Relaxed structures from a DFT study of interstitial H in amorphous InGaZnO4 of low density (5.53 g/cm³)

They can include metastable forms and reference structures, such as a clean host or a free molecule. Learned potentials proposed many of the starting structures, and made any amorphous part.

A periodic cell (Ga24HIn24O96Zn24, charge +1), relaxed in r2SCAN:
169
Lattice="13.1285 0 0 0 13.1285 0 0 0 13.1285" pbc="T T T"
Ga 11.546 0.293 0.09
O 2.819 2.26 0.137
Zn 6.191 3.606 0.102
O 1.666 11.804 0.051
O 7.766 0.135 0.177
O 1.319 7.627 0.27
Zn 1.48 0.724 0.365
Zn 13.12 10.678 0.365
O 11.192 11.55 0.433
In 5.684 9.9 0.555
O 0.455 4.055 0.736
O 5.033 12.085 0.677
Ga 6.133 0.567 0.762
O 2.833 5.371 0.843
In 10.058 6.513 0.825
O 6.111 7.963 0.804
Zn 9.725 10.024 0.788
O 3.586 9.656 0.973
O 12.893 0.999 1.146
O 5.826 5.216 1.115
O 10.724 8.505 1.08
Zn 9.378 2.848 1.246
O 7.833 10.592 1.16
O 10.618 4.45 1.313
Zn 0.555 6.035 1.323
Ga 2.125 8.634 1.595
In 3.115 11.577 1.638
Zn 3.862 1.926 1.91
Zn 12.989 2.609 2.039
O 0.595 9.79 2.03
O 2.614 0.407 2.104
Ga 4.212 5.175 2.074
Zn 12.118 8.551 2.332
O 5.707 1.222 2.386
O 8.783 6.474 2.425
In 6.731 6.926 2.515
O 12.764 6.747 2.801
O 3.891 3.558 2.891
O 9.626 2.609 3.103
O 2.327 7.793 3.161
O 4.755 6.449 3.289
In 7.76 10.775 3.271
Zn 10.824 4.174 3.397
O 12.691 3.616 3.519
O 7.245 8.808 3.531
O 2.989 10.947 3.599
O 5.823 11.58 3.624
Zn 1.742 0.207 3.822
Ga 5.993 0.315 3.954
Zn 1.158 10.277 4.002
O 11.106 8.204 4.192
Ga 3.655 7.526 4.329
O 7.766 0.335 4.407
In 9.374 6.921 4.358
Ga 8.842 1.874 4.541
O 1.815 1.959 4.479
Ga 12.786 7.31 4.541
O 9.357 10.989 4.52
O 7.233 6.367 4.586
Ga 4.463 10.723 4.642
O 0.78 12.047 4.759
In 3.675 3.017 4.906
O 4.646 1.016 4.962
Ga 0.596 3.237 4.97
O 10.422 5.242 4.953
O 4.71 8.926 4.988
O 0.61 8.793 5.052
Zn 10.304 9.547 5.35
Ga 6.983 4.793 5.391
O 7.909 3.159 5.493
In 6.746 8.506 5.537
O 2.032 4.255 5.583
O 5.244 4.309 5.695
Zn 9.079 12.451 5.711
O 9.949 1.04 5.781
O 13.084 6.194 5.98
O 3.161 6.857 6.034
O 8.832 8.184 6.031
O 4.449 11.59 6.253
O 12.527 3.192 6.356
Ga 1.702 5.792 6.467
O 7.028 10.449 6.588
Ga 1.075 12.303 6.567
Ga 4.209 0.377 6.665
In 11.428 4.997 6.788
Zn 0.302 9.378 6.8
O 11.445 9.868 6.858
O 2.402 0.333 7.08
In 11.465 1.576 7.07
O 3.949 2.418 7.098
O 7.685 5.161 7.101
O 12.575 12.925 7.179
Ga 8.267 3.416 7.376
O 1.516 10.723 7.367
Ga 5.206 3.734 7.455
O 6.3 7.736 7.46
Ga 5.72 11.334 7.643
O 10.053 3.372 7.684
O 9.327 11.906 7.696
In 8.331 6.985 7.824
In 4.4 7.05 7.759
Zn 11.336 11.639 7.797
Zn 2.289 2.079 7.895
O 10.568 6.699 7.86
Ga 8.324 10.305 7.912
O 5.44 0.045 8.049
O 6.679 2.847 8.117
O 1.642 5.717 8.337
O 4.6 5.106 8.512
O 0.175 8.55 8.648
In 11.15 8.654 8.562
Zn 2.892 10.23 8.594
O 3.054 8.224 8.8
O 9.013 8.87 8.825
O 0.943 2.526 8.98
O 11.976 4.808 8.975
O 4.727 10.591 9.07
O 11.376 1.248 9.155
Ga 1.482 7.368 9.177
O 7.191 11.042 9.193
Zn 5.933 1.568 9.337
Zn 8.426 12.654 9.356
O 11.598 10.625 9.466
Ga 10.697 5.994 9.716
O 8.777 6.14 9.745
In 10.742 3.1 9.77
In 0.742 4.408 9.844
Zn 0.284 10.089 10.006
Zn 5.978 9.473 10.056
O 4.371 2.474 10.234
O 8.732 2.785 10.249
O 1.961 10.863 10.24
In 0.025 1.187 10.327
Zn 5.513 12.116 10.341
O 6.989 0.391 10.442
In 4.335 4.608 10.517
O 11.085 7.633 10.562
O 0.861 6.814 10.838
O 6.747 7.973 10.79
In 8.817 8.018 10.997
O 9.391 12.554 11.076
O 12.611 3.094 11.151
O 10.455 4.741 11.189
O 1.861 0.793 11.334
O 2.305 4.396 11.282
In 8.326 4.63 11.304
O 4.168 6.539 11.379
In 11.023 11.17 11.364
Ga 2.322 12.111 11.44
O 6.229 4.699 11.481
O 4.104 12.756 11.558
O 12.365 12.859 11.612
Ga 3.785 1.54 11.711
In 8.564 1.403 11.799
O 6.097 10.654 11.758
Ga 12.632 7.694 11.879
O 12.698 9.574 11.876
O 9.335 9.879 11.899
Zn 2.511 6.722 12.197
In 7.94 11.479 12.207
In 6.053 6.67 12.332
O 8.487 6.503 12.504
In 11.776 4.151 12.73
H 4.691 12.229 12.84
O 5.33 1.873 12.876
O 10.394 1.7 12.994
O 8.072 3.182 12.998
O 12.048 6.332 12.991
Ga 2.114 3.936 13.063

A periodic cell (Ga24HIn24O96Zn24, charge +1), relaxed in HSE06:
169
Lattice="13.1285 0 0 0 13.1285 0 0 0 13.1285" pbc="T T T"
O 7.746 0.114 0.133
Ga 11.545 0.269 0.105
O 2.799 2.281 0.135
Zn 6.224 3.602 0.106
O 1.69 11.795 0.057
O 1.406 7.586 0.302
Zn 0.017 10.668 0.341
Zn 1.477 0.719 0.38
O 11.214 11.527 0.415
In 5.719 9.884 0.536
O 5.044 12.079 0.668
Ga 6.145 0.548 0.772
O 0.464 4.112 0.752
In 10.001 6.544 0.836
O 6.108 7.948 0.817
Zn 9.766 10.063 0.788
O 2.83 5.293 1.013
O 3.639 9.687 0.958
O 12.885 0.992 1.147
O 5.843 5.194 1.144
Zn 9.433 2.848 1.206
O 10.643 8.511 1.222
O 7.822 10.588 1.159
O 10.634 4.474 1.271
Ga 2.2 8.664 1.558
In 3.147 11.591 1.633
Zn 1.076 6.066 1.692
Zn 3.903 1.914 1.889
Zn 12.947 2.664 1.954
O 0.635 9.754 1.996
O 2.627 0.405 2.103
Ga 4.282 5.111 2.151
Zn 12.205 8.429 2.226
O 5.727 1.17 2.402
O 8.765 6.447 2.45
In 6.733 6.918 2.53
O 12.846 6.694 2.836
O 3.957 3.495 2.947
O 2.391 7.647 3.04
O 9.586 2.646 3.091
O 4.799 6.402 3.348
In 7.741 10.733 3.262
Zn 10.824 4.167 3.385
O 12.664 3.535 3.531
O 7.194 8.794 3.534
O 3.004 10.884 3.557
O 5.838 11.571 3.665
Zn 1.728 0.234 3.806
Ga 6.005 0.305 3.985
Zn 1.139 10.292 3.964
O 11.098 8.141 4.212
Ga 3.652 7.491 4.319
O 7.767 0.37 4.44
In 9.371 6.882 4.379
Ga 8.844 1.904 4.542
O 9.333 10.986 4.491
O 1.821 1.933 4.569
O 7.242 6.353 4.602
Ga 12.762 7.311 4.56
Ga 4.456 10.704 4.639
O 0.81 12.045 4.75
In 3.67 2.995 4.944
O 4.655 1.004 4.991
Ga 0.585 3.219 4.971
O 10.434 5.222 4.959
O 0.644 8.781 5.011
O 4.685 8.903 4.972
Zn 10.288 9.53 5.298
Ga 6.965 4.79 5.412
O 7.908 3.172 5.511
O 2.016 4.281 5.516
In 6.721 8.479 5.533
O 5.233 4.301 5.723
Zn 9.087 12.473 5.67
O 9.971 1.062 5.76
O 13.071 6.21 6.004
O 3.143 6.847 6.028
O 8.805 8.177 6.017
O 4.42 11.569 6.252
O 12.548 3.198 6.386
Ga 1.685 5.778 6.454
O 6.982 10.416 6.585
Ga 1.052 12.31 6.564
Ga 4.192 0.353 6.67
In 11.428 4.993 6.79
Zn 0.292 9.389 6.751
O 11.431 9.864 6.814
O 2.393 0.31 7.105
In 11.459 1.592 7.07
O 3.935 2.421 7.118
O 7.673 5.164 7.116
O 12.536 12.928 7.126
Ga 8.263 3.427 7.385
O 6.267 7.704 7.441
O 1.468 10.736 7.388
Ga 5.192 3.737 7.478
Ga 5.691 11.317 7.639
O 10.047 3.379 7.697
In 4.373 7.035 7.748
O 9.299 11.899 7.66
O 10.541 6.693 7.838
In 8.309 6.988 7.815
Zn 11.312 11.632 7.758
Zn 2.281 2.038 7.923
Ga 8.297 10.306 7.88
O 5.414 0.028 8.053
O 6.672 2.86 8.129
O 1.627 5.716 8.326
O 4.58 5.108 8.534
In 11.119 8.661 8.504
O 0.141 8.558 8.603
Zn 2.871 10.228 8.6
O 3.03 8.211 8.776
O 8.99 8.875 8.791
O 11.979 4.832 8.972
O 1.011 2.544 9.071
Ga 1.44 7.379 9.123
O 4.711 10.585 9.071
O 11.441 1.313 9.155
O 7.171 11.039 9.168
Zn 5.917 1.577 9.333
Zn 8.397 12.642 9.336
O 11.57 10.632 9.436
Ga 10.668 6.008 9.682
O 8.753 6.157 9.737
In 10.756 3.129 9.782
In 0.744 4.427 9.845
Zn 0.265 10.121 9.94
Zn 5.976 9.488 10.062
O 1.943 10.873 10.244
O 4.376 2.501 10.287
O 8.762 2.786 10.265
Zn 5.508 12.127 10.334
O 6.982 0.403 10.423
In 0.024 1.249 10.398
In 4.346 4.625 10.54
O 11.048 7.67 10.482
O 0.826 6.874 10.802
O 6.746 7.999 10.818
In 8.808 8.023 10.981
O 9.373 12.528 11.044
O 12.616 3.172 11.19
O 10.454 4.771 11.161
O 2.294 4.501 11.324
In 8.337 4.628 11.306
In 11.021 11.185 11.335
O 1.853 0.788 11.364
O 4.184 6.531 11.421
Ga 2.324 12.114 11.441
O 6.242 4.714 11.493
O 4.099 12.769 11.554
O 12.346 12.875 11.606
Ga 3.783 1.544 11.741
In 8.572 1.389 11.788
Ga 12.556 7.736 11.784
O 12.685 9.595 11.842
O 6.11 10.666 11.759
O 9.351 9.874 11.902
Zn 2.466 6.758 12.095
In 7.954 11.463 12.2
In 6.073 6.675 12.34
O 8.472 6.514 12.49
In 11.859 4.389 12.714
H 4.707 12.218 12.842
O 11.904 6.484 12.922
O 10.33 1.591 13.026
O 5.294 1.876 12.954
O 8.087 3.174 12.973
Ga 2.104 3.957 13.081

A periodic cell (Ga24HIn24O96Zn24, charge +1), relaxed in r2SCAN:
169
Lattice="13.1285 0 0 0 13.1285 0 0 0 13.1285" pbc="T T T"
O 1.701 11.794 0.014
Ga 11.554 0.306 0.091
O 2.86 2.263 0.107
Zn 6.179 3.531 0.116
O 7.741 0.144 0.207
O 1.271 7.588 0.239
Zn 1.509 0.714 0.325
Zn 0.043 10.704 0.345
O 11.243 11.552 0.445
In 5.63 9.926 0.643
Ga 6.031 0.4 0.741
O 0.464 4.041 0.741
O 2.832 5.376 0.83
In 10.031 6.498 0.837
O 6.163 7.998 0.813
O 3.522 9.596 0.91
Zn 9.846 10.038 0.856
O 5.166 11.913 0.995
O 12.921 1 1.126
O 5.816 5.193 1.091
O 10.756 8.454 1.068
O 8.014 10.594 1.249
Zn 9.358 2.823 1.251
O 10.586 4.452 1.309
Zn 0.546 6.001 1.343
Ga 2.093 8.618 1.564
In 3.185 11.58 1.57
Zn 3.888 1.92 1.887
Zn 13.006 2.592 2.047
O 0.574 9.765 2.014
O 2.626 0.406 2.066
Ga 4.208 5.172 2.062
O 5.723 1.238 2.347
Zn 12.144 8.527 2.316
O 8.753 6.465 2.452
In 6.724 6.978 2.556
O 12.733 6.713 2.813
O 3.879 3.562 2.877
O 9.588 2.648 3.116
O 2.304 7.732 3.114
O 4.759 6.456 3.268
In 7.779 10.809 3.307
Zn 10.797 4.194 3.399
O 12.651 3.607 3.512
O 3.022 10.877 3.53
O 7.252 8.834 3.569
Zn 1.75 0.212 3.763
O 5.881 11.587 3.78
Ga 5.984 0.339 3.922
Zn 1.183 10.273 3.965
O 11.079 8.21 4.2
Ga 3.633 7.529 4.291
O 7.748 0.39 4.432
O 1.781 1.961 4.447
In 9.35 6.944 4.377
Ga 12.759 7.313 4.54
Ga 8.81 1.923 4.559
Ga 4.45 10.722 4.642
O 9.362 11.024 4.578
O 7.19 6.425 4.657
O 0.819 12.043 4.716
O 4.597 1.028 4.902
In 3.645 3.027 4.886
Ga 0.563 3.227 4.955
O 10.394 5.261 4.968
O 0.598 8.797 5.023
O 4.696 8.904 5.009
Zn 10.325 9.579 5.345
Ga 6.948 4.824 5.426
O 7.898 3.218 5.524
O 1.994 4.261 5.546
In 6.724 8.543 5.574
O 5.212 4.332 5.718
Zn 9.066 12.511 5.726
O 9.92 1.099 5.805
O 13.043 6.213 5.994
O 3.121 6.838 5.983
O 8.794 8.2 6.069
O 4.38 11.583 6.253
O 12.514 3.204 6.361
Ga 1.654 5.781 6.446
Ga 1.066 12.31 6.527
Ga 4.177 0.385 6.601
O 7.019 10.455 6.578
In 11.408 4.994 6.801
Zn 0.291 9.376 6.776
O 11.435 9.86 6.872
O 2.379 0.341 7.066
In 11.461 1.583 7.073
O 3.915 2.422 7.06
O 12.551 12.921 7.111
O 7.621 5.199 7.156
O 1.488 10.73 7.337
Ga 8.24 3.441 7.413
Ga 5.191 3.693 7.465
Ga 5.713 11.411 7.608
O 10.028 3.416 7.715
In 4.308 6.962 7.705
O 6.222 7.853 7.679
O 9.339 11.929 7.713
In 8.383 6.987 7.827
Zn 11.349 11.644 7.805
O 5.486 0.108 7.909
Zn 2.285 2.068 7.911
O 10.565 6.698 7.883
Ga 8.356 10.334 7.876
O 6.667 2.84 8.149
O 1.659 5.728 8.316
O 4.599 5.081 8.517
Zn 2.884 10.25 8.543
O 0.179 8.555 8.632
In 11.162 8.661 8.587
O 3.063 8.218 8.773
O 9.004 8.886 8.829
O 0.964 2.553 9.007
O 11.979 4.816 8.989
O 4.73 10.548 8.977
O 11.413 1.258 9.148
O 7.16 10.999 9.146
Ga 1.482 7.379 9.166
Zn 5.915 1.476 9.324
Zn 5.997 9.104 9.257
Zn 8.408 12.604 9.404
O 11.612 10.631 9.47
Ga 10.703 5.997 9.741
In 10.744 3.089 9.787
O 8.747 6.204 9.786
In 0.745 4.435 9.857
Zn 0.3 10.087 10.015
O 4.382 2.474 10.208
O 1.976 10.855 10.206
In 0.054 1.198 10.345
O 8.734 2.77 10.262
O 6.976 0.33 10.445
In 4.349 4.587 10.528
Zn 5.594 11.84 10.489
O 11.101 7.635 10.572
O 0.871 6.806 10.82
O 6.722 8.256 10.869
In 8.894 8.037 11.029
O 9.392 12.529 11.114
O 12.607 3.105 11.16
O 10.437 4.747 11.191
O 1.878 0.773 11.338
O 2.313 4.445 11.292
In 8.322 4.612 11.315
O 4.216 6.543 11.389
H 6.562 9.16 11.363
In 11.044 11.176 11.371
Ga 2.407 12.089 11.409
O 4.147 12.738 11.423
O 6.238 4.699 11.485
O 12.356 12.878 11.607
Ga 3.842 1.477 11.672
In 8.509 1.379 11.807
O 6.256 10.499 11.847
Ga 12.699 7.689 11.944
O 12.724 9.57 11.878
O 9.398 9.86 11.937
Zn 2.522 6.681 12.185
In 6.048 6.617 12.426
In 8.018 11.458 12.358
O 8.432 6.532 12.506
In 11.767 4.14 12.745
O 5.354 1.798 12.847
O 10.378 1.693 13.005
O 8.069 3.19 12.996
O 12.031 6.304 12.985
Ga 2.124 3.917 13.062

A periodic cell (Ga24HIn24O96Zn24, charge +1), relaxed in HSE06:
169
Lattice="13.1285 0 0 0 13.1285 0 0 0 13.1285" pbc="T T T"
O 1.726 11.793 0.018
Ga 11.555 0.282 0.103
O 2.83 2.284 0.105
Zn 6.207 3.514 0.107
O 7.721 0.121 0.161
Zn 1.508 0.709 0.345
O 1.332 7.545 0.263
Zn 0.072 10.705 0.316
O 11.275 11.529 0.43
In 5.657 9.919 0.618
Ga 6.047 0.377 0.761
O 0.473 4.115 0.759
O 6.154 7.99 0.833
In 9.957 6.531 0.863
O 3.565 9.625 0.865
Zn 9.89 10.075 0.879
O 2.833 5.309 0.979
O 5.189 11.891 1.006
O 12.912 1.002 1.123
O 5.823 5.169 1.09
Zn 9.41 2.822 1.213
O 10.597 4.482 1.267
O 10.65 8.455 1.275
O 8.022 10.599 1.254
Ga 2.167 8.641 1.509
In 3.216 11.588 1.563
Zn 1.073 6.026 1.709
Zn 3.93 1.906 1.865
Zn 12.961 2.652 1.961
O 0.626 9.729 1.966
O 2.644 0.399 2.066
Ga 4.28 5.111 2.122
Zn 12.283 8.377 2.133
O 5.75 1.197 2.369
O 8.716 6.424 2.492
In 6.723 6.995 2.584
O 12.831 6.666 2.847
O 3.942 3.507 2.924
O 2.379 7.606 2.987
O 9.549 2.678 3.102
O 4.801 6.412 3.314
In 7.764 10.781 3.301
Zn 10.791 4.183 3.39
O 12.623 3.535 3.52
O 3.038 10.817 3.489
O 7.208 8.833 3.581
Zn 1.743 0.238 3.751
O 5.894 11.585 3.808
Zn 1.169 10.283 3.925
Ga 5.995 0.334 3.955
Ga 3.634 7.496 4.278
O 11.049 8.125 4.266
In 9.337 6.899 4.413
O 7.747 0.424 4.471
O 1.787 1.938 4.529
Ga 8.811 1.953 4.561
Ga 12.72 7.323 4.556
Ga 4.448 10.707 4.632
O 9.343 11.023 4.557
O 7.186 6.423 4.69
O 0.848 12.039 4.706
O 4.605 1.022 4.928
In 3.638 3.01 4.918
Ga 0.553 3.212 4.952
O 10.388 5.224 4.98
O 0.627 8.784 4.98
O 4.676 8.884 4.985
Zn 10.309 9.565 5.3
O 7.895 3.234 5.54
O 1.979 4.293 5.468
Ga 6.928 4.826 5.451
In 6.698 8.526 5.579
O 5.199 4.326 5.744
Zn 9.075 12.533 5.695
O 9.944 1.122 5.785
O 13.029 6.226 6.008
O 3.109 6.831 5.975
O 8.756 8.194 6.075
O 4.36 11.567 6.242
O 12.536 3.208 6.386
Ga 1.636 5.773 6.423
Ga 1.045 12.313 6.521
Ga 4.159 0.365 6.604
O 6.976 10.431 6.576
Zn 0.283 9.388 6.727
In 11.407 4.99 6.799
O 11.427 9.862 6.833
O 2.37 0.32 7.082
In 11.459 1.599 7.073
O 3.894 2.429 7.078
O 12.52 12.928 7.07
O 7.605 5.204 7.176
Ga 8.234 3.453 7.422
O 1.448 10.742 7.353
Ga 5.173 3.694 7.486
Ga 5.686 11.398 7.606
O 10.021 3.425 7.728
In 4.281 6.949 7.701
O 6.181 7.84 7.676
O 9.316 11.921 7.681
In 8.362 6.992 7.826
Ga 8.331 10.333 7.845
Zn 11.328 11.639 7.77
O 5.454 0.093 7.914
Zn 2.271 2.026 7.935
O 10.539 6.693 7.862
O 6.658 2.849 8.155
O 1.642 5.726 8.296
O 4.576 5.085 8.536
In 11.134 8.671 8.531
Zn 2.866 10.248 8.548
O 0.149 8.561 8.589
O 3.036 8.203 8.755
O 8.986 8.895 8.802
O 11.983 4.839 8.984
O 4.716 10.54 8.977
O 11.473 1.325 9.149
O 1.027 2.568 9.093
Ga 1.44 7.385 9.112
O 7.141 10.998 9.118
Zn 5.989 9.1 9.249
Zn 5.902 1.48 9.319
O 11.588 10.636 9.444
Zn 8.385 12.584 9.39
Ga 10.681 6.013 9.708
In 10.756 3.119 9.798
O 8.732 6.224 9.784
In 0.747 4.453 9.854
Zn 0.282 10.117 9.949
O 1.96 10.864 10.21
O 4.391 2.497 10.263
O 8.765 2.77 10.28
O 6.975 0.34 10.429
In 0.049 1.259 10.414
In 4.362 4.603 10.548
O 11.078 7.672 10.492
Zn 5.597 11.849 10.495
O 0.838 6.846 10.783
O 6.723 8.264 10.866
In 8.886 8.043 11.015
O 9.377 12.491 11.089
O 12.613 3.185 11.204
O 10.435 4.777 11.163
O 2.305 4.533 11.327
In 8.333 4.607 11.318
In 11.044 11.181 11.348
O 1.87 0.77 11.359
O 4.231 6.53 11.437
H 6.568 9.156 11.351
Ga 2.405 12.095 11.406
O 4.138 12.749 11.42
O 6.253 4.708 11.488
O 12.338 12.891 11.6
Ga 3.832 1.48 11.7
In 8.522 1.36 11.797
Ga 12.629 7.723 11.841
O 12.719 9.586 11.846
O 6.279 10.509 11.843
O 9.427 9.841 11.951
Zn 2.485 6.71 12.101
In 8.042 11.434 12.364
O 8.412 6.546 12.495
In 6.062 6.605 12.454
In 11.849 4.387 12.731
O 5.303 1.789 12.931
O 11.864 6.477 12.916
O 10.309 1.579 13.038
O 8.082 3.179 12.971
Ga 2.11 3.938 13.073

A periodic cell (Ga24HIn24O96Zn24, charge +1), relaxed in r2SCAN:
169
Lattice="13.1285 0 0 0 13.1285 0 0 0 13.1285" pbc="T T T"
Ga 11.608 0.466 0.101
O 2.88 2.342 0.076
Zn 6.127 3.652 0.056
O 1.59 8.077 0.084
In 8.713 11.781 0.07
Zn 1.538 0.538 0.25
O 10.782 11.939 0.415
O 7.924 0.511 0.519
In 5.985 10.055 0.647
O 0.434 3.957 0.729
O 6.379 8.071 0.749
Ga 6.13 0.562 0.846
In 10.179 6.52 0.758
O 2.609 5.49 0.877
O 10.783 8.579 0.857
O 5.642 5.307 1.006
O 5.35 12.029 1.012
O 13.033 0.989 1.15
O 3.903 9.597 1.185
Zn 9.254 2.842 1.274
O 10.497 4.528 1.354
Zn 0.575 5.869 1.409
In 3.411 11.586 1.64
Ga 2.391 8.626 1.675
Zn 9.188 9.062 1.738
O 8.031 10.553 1.665
Zn 3.816 2 1.84
Zn 12.397 8.626 1.804
O 0.803 9.802 1.92
O 2.67 0.373 1.979
Ga 4.093 5.298 2.052
Zn 0.284 2.525 2.183
O 8.855 7.233 2.3
O 5.629 1.365 2.426
In 6.666 7.057 2.531
O 12.734 6.896 2.635
O 3.776 3.668 2.84
O 9.578 2.493 3.088
O 2.294 7.616 3.146
O 4.744 6.526 3.296
O 12.679 3.767 3.41
Zn 10.788 4.034 3.365
Zn 1.693 0.195 3.648
O 2.893 10.962 3.584
O 6.957 8.909 3.692
In 7.568 10.973 3.682
Ga 5.837 0.368 3.944
O 1.601 2.093 3.934
Zn 1.023 10.355 3.863
O 5.608 11.626 3.869
O 7.468 5.761 3.974
O 7.661 0.177 4.26
In 9.318 6.744 4.343
O 10.974 8.035 4.334
Ga 12.716 7.366 4.413
Ga 3.597 7.527 4.373
Ga 8.744 1.709 4.477
O 0.657 12.119 4.618
In 3.633 3.032 4.815
Ga 4.217 10.767 4.801
O 9.271 10.888 4.777
O 4.459 1.044 4.922
Ga 0.459 3.222 4.876
O 10.333 5.059 4.936
O 0.523 8.855 4.957
Ga 6.96 4.594 5.203
O 4.48 8.954 5.206
Zn 10.177 9.358 5.447
O 7.766 2.922 5.477
O 5.203 4.304 5.628
In 6.578 8.699 5.709
O 9.843 0.991 5.783
O 1.927 3.954 5.822
O 13.06 6.095 5.763
O 8.604 8.006 5.943
Zn 9.21 12.369 5.902
O 3.1 6.666 5.966
O 12.459 3.126 6.303
Ga 1.606 5.682 6.41
O 4.198 11.651 6.401
Ga 0.921 12.375 6.428
Ga 4.026 0.473 6.677
In 11.384 4.977 6.739
Zn 0.157 9.439 6.699
O 6.932 10.57 6.703
O 2.151 0.567 6.751
O 7.72 5.129 6.854
O 11.319 9.884 6.897
O 12.386 12.899 7.02
In 11.349 1.573 7.078
O 3.885 2.452 7.055
Ga 8.217 3.374 7.305
O 1.328 10.822 7.321
Ga 5.159 3.736 7.41
Zn 2.004 2.392 7.473
O 6.209 7.701 7.523
O 10 3.325 7.667
In 4.278 7.026 7.706
O 10.523 6.7 7.822
In 8.263 6.914 7.762
Ga 5.574 11.474 7.773
Zn 11.294 11.649 7.89
O 9.282 11.927 7.89
O 5.323 0.169 7.995
O 6.641 2.929 8.14
Ga 8.189 10.405 8.074
O 1.505 5.698 8.264
Zn 2.798 10.211 8.395
O 4.533 5.109 8.463
O 0.069 8.584 8.559
In 11.049 8.687 8.589
O 2.894 8.199 8.653
O 8.887 8.863 8.778
O 4.64 10.301 8.84
O 11.937 4.776 8.912
O 1.054 2.564 9.012
Ga 1.339 7.363 9.061
O 11.472 1.248 9.159
Zn 5.872 1.557 9.308
O 7.016 11.159 9.309
O 11.552 10.663 9.539
Zn 8.496 12.659 9.585
Ga 10.653 5.949 9.656
O 8.722 6.123 9.695
In 10.779 3.076 9.792
Zn 5.838 9.316 9.814
Zn 0.284 10.18 9.848
In 0.713 4.425 9.857
O 1.994 10.858 10.137
In 0.153 1.205 10.332
O 4.423 2.556 10.264
O 8.787 2.854 10.274
O 7.102 0.612 10.454
In 4.344 4.645 10.491
O 11.017 7.599 10.509
O 0.796 6.822 10.75
O 6.686 8.122 10.871
In 8.76 7.961 10.958
Zn 6.106 12.146 11.004
O 12.647 3.097 11.141
O 10.505 4.78 11.202
O 2.292 4.531 11.274
In 8.344 4.663 11.322
O 4.153 6.595 11.321
Ga 2.645 12.078 11.269
O 9.445 12.648 11.267
O 4.335 12.803 11.312
O 1.995 0.726 11.353
O 6.24 4.794 11.461
H 8.469 10.285 11.469
In 11.144 11.227 11.511
Ga 3.892 1.528 11.69
Ga 12.522 7.645 11.734
O 9.341 9.865 11.685
O 12.475 12.928 11.677
In 8.543 1.493 11.828
O 12.713 9.532 11.755
Zn 2.456 6.809 12.075
O 6.995 10.931 12.172
In 5.979 6.734 12.352
O 8.551 6.517 12.492
In 11.701 3.955 12.808
O 5.4 1.851 12.871
O 10.538 1.977 12.976
O 8.037 3.291 13.006
Ga 2.079 3.963 13.01
O 12.198 6.319 12.983
Zn 0.968 10.053 12.997
O 2.084 11.63 13.016
